Relaxed structures: bilayer Ta2CS2

The layers stand free in vacuum.

One layer alone (1 C, 2 S and 2 Ta atoms), relaxed in r2SCAN+rVV10:
5
Lattice="3.2741 0 0 -1.637 2.8354 0 0 0 29.16" pbc="T T F"
S 0 1.89 16.109
Ta 1.637 0.945 17.718
C 0 0 18.897
Ta 0 1.89 20.076
S 1.637 0.945 21.685
